Relaxed surfaces of La3Ru2Ga2 (P21/m)

Miller indices refer to the conventional cell with roughly a = 5.8 Å, b = 13.9 Å, c = 12.4 Å, beta = 97.5°. A slab's termination, or an adsorbate's site, needn't be the most stable one. Unless it was free, the lattice is the bulk crystal's, which may come from another functional.

A (100) slab with H added as an adsorbate (24 Ga, 1 H, 36 La and 24 Ru atoms), relaxed in RPBE with the first 43 atoms held:
85
Lattice="12.6198 0 0 0 13.8512 0 0 0 27.2649" pbc="T T F"
La 1.608 0.599 6.775
La 1.608 6.327 6.775
Ga 1.932 10.388 6.89
Ga 7.203 3.463 7.63
La 7.239 7.916 7.551
La 7.239 12.861 7.551
Ga 9.536 10.388 7.739
La 10.04 1.136 8.083
La 10.04 5.79 8.083
Ru 2.086 8.202 8.117
Ru 2.086 12.575 8.117
La 4.048 3.463 8.381
Ga 4.346 0.035 8.544
Ga 4.346 6.891 8.544
Ru 6.772 1.184 8.637
Ru 6.772 5.741 8.637
La 4.496 10.388 8.605
Ru 10.196 8.181 9.016
Ru 10.196 12.596 9.016
La 12.364 10.388 9.078
La 0.215 3.463 9.518
Ga 0.015 7.008 9.48
Ga 0.015 13.769 9.48
Ru 2.313 1.31 9.631
Ru 2.313 5.615 9.631
Ru 5.923 8.191 10.301
Ru 5.923 12.586 10.301
La 7.994 10.388 10.427
La 8.479 3.463 10.459
Ga 8.297 6.969 10.479
Ga 8.297 13.808 10.479
Ru 10.666 1.139 10.841
Ru 10.666 5.786 10.841
La 2.664 8.242 11.087
La 2.664 12.535 11.087
Ga 2.814 3.463 11.183
La 5.254 1.335 11.308
La 5.254 5.591 11.308
Ga 5.026 10.388 11.591
La 10.96 8.3 12.108
La 10.96 12.476 12.108
Ga 11.092 3.463 12.229
Ga 0.7 10.388 12.536
La 0.831 1.374 12.665
La 0.831 5.552 12.665
Ga 6.759 3.463 13.177
La 6.529 8.25 13.445
La 6.529 12.528 13.445
Ga 8.996 10.389 13.571
La 9.125 1.32 13.697
La 9.125 5.606 13.698
Ru 1.102 8.072 13.935
Ru 1.102 12.706 13.934
Ga 3.484 0.042 14.287
La 3.8 3.463 14.341
Ga 3.485 6.885 14.288
La 3.306 10.389 14.317
Ru 5.861 1.258 14.45
Ru 5.861 5.668 14.45
Ru 9.467 8.202 15.065
Ru 9.466 12.576 15.065
La 11.586 10.389 15.244
Ga 11.769 0.089 15.327
Ga 11.77 6.837 15.327
Ru 1.59 1.262 15.742
La 12.033 3.463 15.71
Ru 1.59 5.664 15.742
Ru 4.999 8.109 16.13
Ru 4.999 12.669 16.13
La 7.324 3.463 16.163
Ga 7.429 6.963 16.214
Ga 7.428 13.815 16.214
La 7.766 10.389 16.413
Ru 9.684 1.266 16.654
Ru 9.685 5.661 16.655
La 1.744 8.037 16.706
La 1.743 12.74 16.706
Ga 2.259 3.463 17.015
Ga 4.586 10.389 17.138
La 4.563 0.992 17.217
La 4.563 5.935 17.217
Ga 9.852 3.464 17.89
La 10.089 7.691 17.918
La 10.089 13.088 17.917
H 9.511 10.385 18.074

A (100) slab with H added as an adsorbate (24 Ga, 1 H, 36 La and 24 Ru atoms), relaxed in RPBE with the first 43 atoms held:
85
Lattice="12.6198 0 0 0 13.8512 0 0 0 27.2649" pbc="T T F"
La 1.608 0.599 6.775
La 1.608 6.327 6.775
Ga 1.932 10.388 6.89
Ga 7.203 3.463 7.63
La 7.239 7.916 7.551
La 7.239 12.861 7.551
Ga 9.536 10.388 7.739
La 10.04 1.136 8.083
La 10.04 5.79 8.083
Ru 2.086 8.202 8.117
Ru 2.086 12.575 8.117
La 4.048 3.463 8.381
Ga 4.346 0.035 8.544
Ga 4.346 6.891 8.544
Ru 6.772 1.184 8.637
Ru 6.772 5.741 8.637
La 4.496 10.388 8.605
Ru 10.196 8.181 9.016
Ru 10.196 12.596 9.016
La 12.364 10.388 9.078
La 0.215 3.463 9.518
Ga 0.015 7.008 9.48
Ga 0.015 13.769 9.48
Ru 2.313 1.31 9.631
Ru 2.313 5.615 9.631
Ru 5.923 8.191 10.301
Ru 5.923 12.586 10.301
La 7.994 10.388 10.427
La 8.479 3.463 10.459
Ga 8.297 6.969 10.479
Ga 8.297 13.808 10.479
Ru 10.666 1.139 10.841
Ru 10.666 5.786 10.841
La 2.664 8.242 11.087
La 2.664 12.535 11.087
Ga 2.814 3.463 11.183
La 5.254 1.335 11.308
La 5.254 5.591 11.308
Ga 5.026 10.388 11.591
La 10.96 8.3 12.108
La 10.96 12.476 12.108
Ga 11.092 3.463 12.229
Ga 0.7 10.388 12.536
La 0.835 1.364 12.658
La 0.835 5.561 12.658
Ga 6.758 3.463 13.181
La 6.512 8.275 13.488
La 6.512 12.502 13.488
Ga 8.986 10.388 13.615
La 9.111 1.287 13.651
La 9.111 5.639 13.651
Ru 1.156 8.075 13.896
Ru 1.156 12.702 13.896
Ga 3.516 0.048 14.297
La 3.784 3.463 14.281
Ga 3.516 6.877 14.297
La 3.301 10.388 14.308
Ru 5.889 1.274 14.467
Ru 5.889 5.651 14.467
Ru 9.489 8.238 15.158
Ru 9.489 12.539 15.158
Ga 11.796 0.049 15.266
Ga 11.796 6.876 15.266
La 11.601 10.388 15.256
La 11.933 3.463 15.63
Ru 1.591 1.229 15.733
Ru 1.591 5.697 15.733
Ru 5.053 8.097 16.118
Ru 5.053 12.679 16.118
La 7.379 3.463 16.209
Ga 7.461 6.958 16.234
Ga 7.461 13.819 16.234
La 7.747 10.388 16.421
Ru 9.734 1.302 16.621
Ru 9.734 5.623 16.621
La 1.807 8.034 16.708
La 1.807 12.743 16.708
Ga 2.114 3.463 16.914
Ga 4.595 10.388 17.123
La 4.592 1.145 17.179
La 4.592 5.78 17.179
H 5.588 3.463 17.741
Ga 9.924 3.463 17.951
La 10.211 7.495 17.984
La 10.211 13.282 17.984

A (100) slab with H added as an adsorbate (24 Ga, 1 H, 36 La and 24 Ru atoms), relaxed in RPBE with the first 43 atoms held:
85
Lattice="12.6198 0 0 0 13.8512 0 0 0 27.2649" pbc="T T F"
La 1.608 0.599 6.775
La 1.608 6.327 6.775
Ga 1.932 10.388 6.89
Ga 7.203 3.463 7.63
La 7.239 7.916 7.551
La 7.239 12.861 7.551
Ga 9.536 10.388 7.739
La 10.04 1.136 8.083
La 10.04 5.79 8.083
Ru 2.086 8.202 8.117
Ru 2.086 12.575 8.117
La 4.048 3.463 8.381
Ga 4.346 0.035 8.544
Ga 4.346 6.891 8.544
Ru 6.772 1.184 8.637
Ru 6.772 5.741 8.637
La 4.496 10.388 8.605
Ru 10.196 8.181 9.016
Ru 10.196 12.596 9.016
La 12.364 10.388 9.078
La 0.215 3.463 9.518
Ga 0.015 7.008 9.48
Ga 0.015 13.769 9.48
Ru 2.313 1.31 9.631
Ru 2.313 5.615 9.631
Ru 5.923 8.191 10.301
Ru 5.923 12.586 10.301
La 7.994 10.388 10.427
La 8.479 3.463 10.459
Ga 8.297 6.969 10.479
Ga 8.297 13.808 10.479
Ru 10.666 1.139 10.841
Ru 10.666 5.786 10.841
La 2.664 8.242 11.087
La 2.664 12.535 11.087
Ga 2.814 3.463 11.183
La 5.254 1.335 11.308
La 5.254 5.591 11.308
Ga 5.026 10.388 11.591
La 10.96 8.3 12.108
La 10.96 12.476 12.108
Ga 11.092 3.463 12.229
Ga 0.7 10.388 12.536
La 0.83 1.375 12.655
La 0.83 5.55 12.655
Ga 6.755 3.463 13.165
La 6.512 8.292 13.474
La 6.512 12.485 13.474
Ga 9.033 10.388 13.606
La 9.109 1.306 13.664
La 9.109 5.619 13.664
Ru 1.124 8.009 13.881
Ru 1.124 12.768 13.881
Ga 3.493 0.044 14.312
La 3.788 3.463 14.344
Ga 3.493 6.882 14.312
La 3.216 10.388 14.408
Ru 5.87 1.25 14.457
Ru 5.87 5.675 14.457
Ru 9.499 8.239 15.146
Ru 9.499 12.538 15.146
Ga 11.784 0.096 15.288
Ga 11.784 6.83 15.288
La 11.697 10.388 15.293
Ru 1.597 1.291 15.725
La 12.065 3.463 15.727
Ru 1.597 5.635 15.725
La 7.314 3.463 16.146
Ga 7.448 6.984 16.211
Ru 4.999 8.1 16.169
Ru 4.999 12.676 16.169
Ga 7.448 13.793 16.211
H 1.423 10.388 16.264
La 7.866 10.388 16.414
Ru 9.683 1.302 16.634
Ru 9.683 5.624 16.634
La 1.749 8.021 16.744
La 1.749 12.756 16.744
Ga 2.292 3.463 17.036
La 4.601 1.011 17.233
La 4.601 5.915 17.233
Ga 4.715 10.388 17.164
Ga 9.834 3.463 17.914
La 10.202 7.476 17.994
La 10.202 13.301 17.994

A (100) slab with S added as an adsorbate (24 Ga, 36 La, 24 Ru and 1 S atoms), relaxed in RPBE with the first 43 atoms held:
85
Lattice="12.6198 0 0 0 13.8512 0 0 0 27.2649" pbc="T T F"
La 1.608 0.599 6.775
La 1.608 6.327 6.775
Ga 1.932 10.388 6.89
Ga 7.203 3.463 7.63
La 7.239 7.916 7.551
La 7.239 12.861 7.551
Ga 9.536 10.388 7.739
La 10.04 1.136 8.083
La 10.04 5.79 8.083
Ru 2.086 8.202 8.117
Ru 2.086 12.575 8.117
La 4.048 3.463 8.381
Ga 4.346 0.035 8.544
Ga 4.346 6.891 8.544
Ru 6.772 1.184 8.637
Ru 6.772 5.741 8.637
La 4.496 10.388 8.605
Ru 10.196 8.181 9.016
Ru 10.196 12.596 9.016
La 12.364 10.388 9.078
La 0.215 3.463 9.518
Ga 0.015 7.008 9.48
Ga 0.015 13.769 9.48
Ru 2.313 1.31 9.631
Ru 2.313 5.615 9.631
Ru 5.923 8.191 10.301
Ru 5.923 12.586 10.301
La 7.994 10.388 10.427
La 8.479 3.463 10.459
Ga 8.297 6.969 10.479
Ga 8.297 13.808 10.479
Ru 10.666 1.139 10.841
Ru 10.666 5.786 10.841
La 2.664 8.242 11.087
La 2.664 12.535 11.087
Ga 2.814 3.463 11.183
La 5.254 1.335 11.308
La 5.254 5.591 11.308
Ga 5.026 10.388 11.591
La 10.96 8.3 12.108
La 10.96 12.476 12.108
Ga 11.092 3.463 12.229
Ga 0.7 10.388 12.536
La 0.832 1.375 12.653
La 0.832 5.55 12.653
Ga 6.762 3.463 13.166
La 6.537 8.266 13.453
La 6.537 12.511 13.453
Ga 8.997 10.388 13.575
La 9.127 1.295 13.658
La 9.127 5.631 13.658
Ru 1.141 8.073 13.919
Ru 1.14 12.704 13.919
Ga 3.501 0.056 14.282
La 3.808 3.463 14.338
Ga 3.501 6.869 14.282
La 3.304 10.388 14.313
Ru 5.878 1.261 14.443
Ru 5.878 5.665 14.443
Ru 9.495 8.175 14.984
Ru 9.495 12.602 14.984
Ga 11.796 0.085 15.302
Ga 11.796 6.841 15.302
La 11.516 10.388 15.41
Ru 1.598 1.261 15.744
La 12.024 3.463 15.693
Ru 1.598 5.665 15.744
La 7.368 3.463 16.141
Ru 5.028 8.101 16.114
Ru 5.028 12.676 16.114
Ga 7.47 6.999 16.205
Ga 7.47 13.778 16.205
La 7.9 10.388 16.504
Ru 9.674 1.278 16.625
Ru 9.674 5.648 16.625
La 1.797 8.04 16.677
La 1.797 12.737 16.677
Ga 2.259 3.463 17.006
Ga 4.67 10.388 17.111
La 4.61 1.006 17.198
La 4.611 5.919 17.198
Ga 9.862 3.463 17.893
La 10.31 7.463 18.061
La 10.31 13.314 18.061
S 10.15 10.388 18.314

A (100) slab with S added as an adsorbate (24 Ga, 36 La, 24 Ru and 1 S atoms), relaxed in RPBE with the first 43 atoms held:
85
Lattice="12.6198 0 0 0 13.8512 0 0 0 27.2649" pbc="T T F"
La 1.608 0.599 6.775
La 1.608 6.327 6.775
Ga 1.932 10.388 6.89
Ga 7.203 3.463 7.63
La 7.239 7.916 7.551
La 7.239 12.861 7.551
Ga 9.536 10.388 7.739
La 10.04 1.136 8.083
La 10.04 5.79 8.083
Ru 2.086 8.202 8.117
Ru 2.086 12.575 8.117
La 4.048 3.463 8.381
Ga 4.346 0.035 8.544
Ga 4.346 6.891 8.544
Ru 6.772 1.184 8.637
Ru 6.772 5.741 8.637
La 4.496 10.388 8.605
Ru 10.196 8.181 9.016
Ru 10.196 12.596 9.016
La 12.364 10.388 9.078
La 0.215 3.463 9.518
Ga 0.015 7.008 9.48
Ga 0.015 13.769 9.48
Ru 2.313 1.31 9.631
Ru 2.313 5.615 9.631
Ru 5.923 8.191 10.301
Ru 5.923 12.586 10.301
La 7.994 10.388 10.427
La 8.479 3.463 10.459
Ga 8.297 6.969 10.479
Ga 8.297 13.808 10.479
Ru 10.666 1.139 10.841
Ru 10.666 5.786 10.841
La 2.664 8.242 11.087
La 2.664 12.535 11.087
Ga 2.814 3.463 11.183
La 5.254 1.335 11.308
La 5.254 5.591 11.308
Ga 5.026 10.388 11.591
La 10.96 8.3 12.108
La 10.96 12.476 12.108
Ga 11.092 3.463 12.229
Ga 0.7 10.388 12.536
La 0.86 1.381 12.658
La 0.822 5.559 12.653
Ga 6.747 3.466 13.183
La 6.503 8.227 13.446
La 6.555 12.536 13.469
Ga 8.941 10.358 13.565
La 9.142 1.34 13.721
La 9.113 5.603 13.68
Ru 1.098 8.076 13.926
Ru 1.121 12.698 13.956
Ga 3.493 0.049 14.324
Ga 3.427 6.875 14.329
La 3.332 10.407 14.291
La 3.782 3.469 14.357
Ru 5.904 1.266 14.49
Ru 5.818 5.663 14.467
Ru 9.515 12.551 15.016
Ru 9.42 8.214 15.134
Ga 11.816 0.098 15.25
Ga 11.756 6.856 15.279
La 11.556 10.41 15.267
Ru 1.59 1.304 15.735
La 12.101 3.497 15.685
Ru 1.542 5.683 15.818
Ru 4.955 8.129 16.125
Ru 5.058 12.685 16.144
La 7.236 3.49 16.174
Ga 7.398 6.955 16.241
Ga 7.521 13.833 16.246
La 7.665 10.329 16.333
Ru 9.633 5.605 16.618
Ru 9.851 1.157 16.685
La 1.679 8.206 16.696
La 1.741 12.656 16.757
Ga 2.275 3.48 17.052
Ga 4.551 10.417 17.134
La 4.573 0.992 17.227
La 4.479 5.977 17.253
Ga 9.853 3.386 17.814
La 10.229 7.505 17.941
S 12.298 10.85 18.016
La 10.233 13.03 17.995

A (100) slab (24 Ga, 36 La and 24 Ru atoms), relaxed in RPBE with the first 43 atoms held:
84
Lattice="12.6198 0 0 0 13.8512 0 0 0 27.2649" pbc="T T F"
La 1.608 0.599 6.775
La 1.608 6.327 6.775
Ga 1.932 10.388 6.89
Ga 7.203 3.463 7.63
La 7.239 7.916 7.551
La 7.239 12.861 7.551
Ga 9.536 10.388 7.739
La 10.04 1.136 8.083
La 10.04 5.79 8.083
Ru 2.086 8.202 8.117
Ru 2.086 12.575 8.117
La 4.048 3.463 8.381
Ga 4.346 0.035 8.544
Ga 4.346 6.891 8.544
Ru 6.772 1.184 8.637
Ru 6.772 5.741 8.637
La 4.496 10.388 8.605
Ru 10.196 8.181 9.016
Ru 10.196 12.596 9.016
La 12.364 10.388 9.078
La 0.215 3.463 9.518
Ga 0.015 7.008 9.48
Ga 0.015 13.769 9.48
Ru 2.313 1.31 9.631
Ru 2.313 5.615 9.631
Ru 5.923 8.191 10.301
Ru 5.923 12.586 10.301
La 7.994 10.388 10.427
La 8.479 3.463 10.459
Ga 8.297 6.969 10.479
Ga 8.297 13.808 10.479
Ru 10.666 1.139 10.841
Ru 10.666 5.786 10.841
La 2.664 8.242 11.087
La 2.664 12.535 11.087
Ga 2.814 3.463 11.183
La 5.254 1.335 11.308
La 5.254 5.591 11.308
Ga 5.026 10.388 11.591
La 10.96 8.3 12.108
La 10.96 12.476 12.108
Ga 11.092 3.463 12.229
Ga 0.7 10.388 12.536
La 0.835 1.377 12.664
La 0.835 5.549 12.664
Ga 6.764 3.463 13.166
La 6.54 8.259 13.451
La 6.54 12.518 13.451
Ga 8.985 10.388 13.587
La 9.118 1.315 13.67
La 9.118 5.61 13.67
Ru 1.124 8.065 13.917
Ru 1.124 12.712 13.917
Ga 3.495 0.044 14.287
La 3.806 3.463 14.338
Ga 3.495 6.882 14.287
La 3.322 10.388 14.309
Ru 5.875 1.259 14.455
Ru 5.875 5.667 14.455
Ru 9.481 8.24 15.141
Ru 9.481 12.537 15.141
La 11.58 10.388 15.248
Ga 11.776 0.083 15.281
Ga 11.776 6.843 15.281
La 12.024 3.463 15.711
Ru 1.599 1.254 15.752
Ru 1.599 5.671 15.752
Ru 5.011 8.113 16.132
Ru 5.011 12.664 16.132
La 7.292 3.463 16.153
Ga 7.444 6.965 16.221
Ga 7.444 13.812 16.221
La 7.753 10.388 16.387
Ru 9.699 1.29 16.638
Ru 9.699 5.636 16.638
La 1.749 8.059 16.683
La 1.749 12.718 16.683
Ga 2.25 3.463 17.013
Ga 4.592 10.388 17.147
La 4.555 0.985 17.217
La 4.555 5.94 17.217
Ga 9.833 3.463 17.902
La 10.184 7.508 17.989
La 10.184 13.269 17.989

A (100) slab with N added as an adsorbate (24 Ga, 36 La, 1 N and 24 Ru atoms), relaxed in RPBE with the first 43 atoms held:
85
Lattice="12.6198 0 0 0 13.8512 0 0 0 27.2649" pbc="T T F"
La 1.608 0.599 6.775
La 1.608 6.327 6.775
Ga 1.932 10.388 6.89
Ga 7.203 3.463 7.63
La 7.239 7.916 7.551
La 7.239 12.861 7.551
Ga 9.536 10.388 7.739
La 10.04 1.136 8.083
La 10.04 5.79 8.083
Ru 2.086 8.202 8.117
Ru 2.086 12.575 8.117
La 4.048 3.463 8.381
Ga 4.346 0.035 8.544
Ga 4.346 6.891 8.544
Ru 6.772 1.184 8.637
Ru 6.772 5.741 8.637
La 4.496 10.388 8.605
Ru 10.196 8.181 9.016
Ru 10.196 12.596 9.016
La 12.364 10.388 9.078
La 0.215 3.463 9.518
Ga 0.015 7.008 9.48
Ga 0.015 13.769 9.48
Ru 2.313 1.31 9.631
Ru 2.313 5.615 9.631
Ru 5.923 8.191 10.301
Ru 5.923 12.586 10.301
La 7.994 10.388 10.427
La 8.479 3.463 10.459
Ga 8.297 6.969 10.479
Ga 8.297 13.808 10.479
Ru 10.666 1.139 10.841
Ru 10.666 5.786 10.841
La 2.664 8.242 11.087
La 2.664 12.535 11.087
Ga 2.814 3.463 11.183
La 5.254 1.335 11.308
La 5.254 5.591 11.308
Ga 5.026 10.388 11.591
La 10.96 8.3 12.108
La 10.96 12.476 12.108
Ga 11.092 3.463 12.229
Ga 0.7 10.388 12.536
La 0.838 1.377 12.672
La 0.838 5.548 12.672
Ga 6.769 3.463 13.169
La 6.53 8.245 13.446
La 6.53 12.531 13.446
Ga 8.976 10.388 13.565
La 9.119 1.332 13.721
La 9.119 5.594 13.721
Ru 1.094 8.042 13.925
Ru 1.094 12.735 13.925
Ga 3.474 0.051 14.305
Ga 3.474 6.875 14.305
La 3.348 10.388 14.298
Ru 5.894 1.217 14.374
La 3.831 3.463 14.377
Ru 5.894 5.709 14.374
Ru 9.471 8.249 15.121
Ru 9.471 12.527 15.121
Ga 11.771 0.063 15.315
Ga 11.771 6.863 15.315
La 11.55 10.388 15.254
Ru 1.589 1.229 15.825
La 12.183 3.463 15.82
Ru 1.589 5.697 15.825
Ru 5.04 8.144 16.043
Ru 5.04 12.633 16.043
Ga 7.419 6.942 16.226
Ga 7.419 13.835 16.226
La 6.963 3.463 16.251
La 7.684 10.388 16.349
Ru 9.716 1.232 16.649
Ru 9.716 5.694 16.649
La 1.768 8.108 16.691
La 1.768 12.669 16.691
Ga 2.387 3.463 17.054
N 4.603 3.463 17.058
Ga 4.578 10.388 17.103
La 4.472 1.082 17.273
La 4.472 5.844 17.273
Ga 9.725 3.463 17.741
La 10.136 7.555 18.01
La 10.136 13.222 18.01

A (100) slab with N added as an adsorbate (24 Ga, 36 La, 1 N and 24 Ru atoms), relaxed in RPBE with the first 43 atoms held:
85
Lattice="12.6198 0 0 0 13.8512 0 0 0 27.2649" pbc="T T F"
La 1.608 0.599 6.775
La 1.608 6.327 6.775
Ga 1.932 10.388 6.89
Ga 7.203 3.463 7.63
La 7.239 7.916 7.551
La 7.239 12.861 7.551
Ga 9.536 10.388 7.739
La 10.04 1.136 8.083
La 10.04 5.79 8.083
Ru 2.086 8.202 8.117
Ru 2.086 12.575 8.117
La 4.048 3.463 8.381
Ga 4.346 0.035 8.544
Ga 4.346 6.891 8.544
Ru 6.772 1.184 8.637
Ru 6.772 5.741 8.637
La 4.496 10.388 8.605
Ru 10.196 8.181 9.016
Ru 10.196 12.596 9.016
La 12.364 10.388 9.078
La 0.215 3.463 9.518
Ga 0.015 7.008 9.48
Ga 0.015 13.769 9.48
Ru 2.313 1.31 9.631
Ru 2.313 5.615 9.631
Ru 5.923 8.191 10.301
Ru 5.923 12.586 10.301
La 7.994 10.388 10.427
La 8.479 3.463 10.459
Ga 8.297 6.969 10.479
Ga 8.297 13.808 10.479
Ru 10.666 1.139 10.841
Ru 10.666 5.786 10.841
La 2.664 8.242 11.087
La 2.664 12.535 11.087
Ga 2.814 3.463 11.183
La 5.254 1.335 11.308
La 5.254 5.591 11.308
Ga 5.026 10.388 11.591
La 10.96 8.3 12.108
La 10.96 12.476 12.108
Ga 11.092 3.463 12.229
Ga 0.7 10.388 12.536
La 0.853 1.378 12.611
La 0.853 5.547 12.611
Ga 6.666 3.463 13.181
La 6.482 8.32 13.559
La 6.482 12.457 13.559
La 9.107 1.358 13.728
La 9.107 5.567 13.728
Ru 1.264 8.057 13.733
Ru 1.264 12.72 13.733
Ga 9.038 10.388 13.763
Ga 3.459 0.099 14.434
La 3.685 3.463 14.376
Ga 3.459 6.826 14.434
La 3.148 10.388 14.437
Ru 5.853 1.274 14.527
Ru 5.853 5.652 14.527
Ga 11.96 7.019 15.106
Ga 11.96 13.758 15.106
Ru 9.57 8.066 15.247
Ru 9.57 12.711 15.247
La 11.832 10.388 15.352
La 12.033 3.463 15.673
Ru 1.464 1.285 15.793
Ru 1.464 5.64 15.793
Ru 5.008 8.065 16.228
Ru 5.008 12.712 16.228
La 6.903 3.463 16.265
Ga 7.46 6.995 16.281
Ga 7.46 13.782 16.281
Ru 9.219 1.942 16.578
Ru 9.219 4.984 16.578
N 1.264 10.388 16.572
La 8.075 10.388 16.605
La 1.825 8.241 16.959
La 1.825 12.536 16.959
Ga 2.178 3.463 17.076
Ga 4.843 10.388 17.137
La 4.514 0.994 17.309
La 4.514 5.931 17.309
La 10.48 0.207 17.802
La 10.48 6.718 17.802
Ga 9.626 3.463 18.565

A (100) slab with O added as an adsorbate (24 Ga, 36 La, 1 O and 24 Ru atoms), relaxed in RPBE with the first 43 atoms held:
85
Lattice="12.6198 0 0 0 13.8512 0 0 0 27.2649" pbc="T T F"
La 1.608 0.599 6.775
La 1.608 6.327 6.775
Ga 1.932 10.388 6.89
Ga 7.203 3.463 7.63
La 7.239 7.916 7.551
La 7.239 12.861 7.551
Ga 9.536 10.388 7.739
La 10.04 1.136 8.083
La 10.04 5.79 8.083
Ru 2.086 8.202 8.117
Ru 2.086 12.575 8.117
La 4.048 3.463 8.381
Ga 4.346 0.035 8.544
Ga 4.346 6.891 8.544
Ru 6.772 1.184 8.637
Ru 6.772 5.741 8.637
La 4.496 10.388 8.605
Ru 10.196 8.181 9.016
Ru 10.196 12.596 9.016
La 12.364 10.388 9.078
La 0.215 3.463 9.518
Ga 0.015 7.008 9.48
Ga 0.015 13.769 9.48
Ru 2.313 1.31 9.631
Ru 2.313 5.615 9.631
Ru 5.923 8.191 10.301
Ru 5.923 12.586 10.301
La 7.994 10.388 10.427
La 8.479 3.463 10.459
Ga 8.297 6.969 10.479
Ga 8.297 13.808 10.479
Ru 10.666 1.139 10.841
Ru 10.666 5.786 10.841
La 2.664 8.242 11.087
La 2.664 12.535 11.087
Ga 2.814 3.463 11.183
La 5.254 1.335 11.308
La 5.254 5.591 11.308
Ga 5.026 10.388 11.591
La 10.96 8.3 12.108
La 10.96 12.476 12.108
Ga 11.092 3.463 12.229
Ga 0.7 10.388 12.536
La 0.845 1.364 12.659
La 0.845 5.562 12.658
Ga 6.754 3.463 13.188
La 6.51 8.261 13.468
La 6.509 12.515 13.469
Ga 8.985 10.389 13.606
La 9.108 1.285 13.656
La 9.109 5.64 13.655
Ru 1.157 8.063 13.903
Ru 1.156 12.714 13.904
Ga 3.512 0.045 14.314
La 3.791 3.463 14.322
Ga 3.513 6.879 14.315
La 3.314 10.389 14.315
Ru 5.879 1.232 14.389
Ru 5.881 5.693 14.388
Ru 9.482 8.236 15.134
Ru 9.481 12.542 15.135
Ga 11.799 0.043 15.282
Ga 11.799 6.881 15.282
La 11.595 10.388 15.253
La 11.886 3.461 15.56
Ru 1.606 1.233 15.766
Ru 1.605 5.694 15.765
Ru 5.063 8.121 16.086
Ru 5.063 12.649 16.081
La 7.332 3.464 16.235
Ga 7.446 6.946 16.217
Ga 7.444 13.831 16.217
La 7.669 10.389 16.381
Ru 9.751 1.279 16.629
Ru 9.752 5.647 16.629
La 1.814 8.043 16.724
La 1.815 12.734 16.725
Ga 1.965 3.464 16.934
Ga 4.568 10.386 17.123
La 4.584 1.233 17.21
La 4.584 5.697 17.213
O 5.354 3.463 17.387
Ga 9.943 3.463 17.906
La 10.165 7.555 17.964
La 10.164 13.222 17.964

A (100) slab with O added as an adsorbate (24 Ga, 36 La, 1 O and 24 Ru atoms), relaxed in RPBE with the first 43 atoms held:
85
Lattice="12.6198 0 0 0 13.8512 0 0 0 27.2649" pbc="T T F"
La 1.608 0.599 6.775
La 1.608 6.327 6.775
Ga 1.932 10.388 6.89
Ga 7.203 3.463 7.63
La 7.239 7.916 7.551
La 7.239 12.861 7.551
Ga 9.536 10.388 7.739
La 10.04 1.136 8.083
La 10.04 5.79 8.083
Ru 2.086 8.202 8.117
Ru 2.086 12.575 8.117
La 4.048 3.463 8.381
Ga 4.346 0.035 8.544
Ga 4.346 6.891 8.544
Ru 6.772 1.184 8.637
Ru 6.772 5.741 8.637
La 4.496 10.388 8.605
Ru 10.196 8.181 9.016
Ru 10.196 12.596 9.016
La 12.364 10.388 9.078
La 0.215 3.463 9.518
Ga 0.015 7.008 9.48
Ga 0.015 13.769 9.48
Ru 2.313 1.31 9.631
Ru 2.313 5.615 9.631
Ru 5.923 8.191 10.301
Ru 5.923 12.586 10.301
La 7.994 10.388 10.427
La 8.479 3.463 10.459
Ga 8.297 6.969 10.479
Ga 8.297 13.808 10.479
Ru 10.666 1.139 10.841
Ru 10.666 5.786 10.841
La 2.664 8.242 11.087
La 2.664 12.535 11.087
Ga 2.814 3.463 11.183
La 5.254 1.335 11.308
La 5.254 5.591 11.308
Ga 5.026 10.388 11.591
La 10.96 8.3 12.108
La 10.96 12.476 12.108
Ga 11.092 3.463 12.229
Ga 0.7 10.388 12.536
La 0.832 1.368 12.673
La 0.832 5.558 12.673
Ga 6.743 3.463 13.172
La 6.51 8.289 13.474
La 6.51 12.488 13.474
Ga 9.042 10.388 13.623
La 9.114 1.307 13.667
La 9.114 5.619 13.667
Ru 1.101 8.008 13.887
Ru 1.101 12.769 13.887
Ga 3.456 0.039 14.339
La 3.761 3.463 14.346
Ga 3.456 6.886 14.339
La 3.258 10.388 14.351
Ru 5.848 1.243 14.459
Ru 5.848 5.682 14.459
Ru 9.505 8.223 15.154
Ru 9.505 12.553 15.154
Ga 11.81 0.092 15.333
Ga 11.81 6.834 15.333
La 11.786 10.388 15.321
Ru 1.585 1.322 15.719
La 12.096 3.463 15.724
Ru 1.585 5.603 15.719
La 7.292 3.463 16.151
Ga 7.439 6.986 16.206
Ru 4.972 8.102 16.16
Ru 4.972 12.675 16.16
Ga 7.439 13.791 16.206
La 7.909 10.388 16.432
Ru 9.666 1.322 16.617
Ru 9.666 5.604 16.617
O 1.105 10.388 16.737
La 1.774 8.186 16.817
La 1.774 12.591 16.817
Ga 2.291 3.463 17.033
Ga 4.755 10.388 17.142
La 4.583 1.011 17.229
La 4.583 5.914 17.229
Ga 9.828 3.463 17.914
La 10.177 7.426 18.013
La 10.177 13.351 18.013
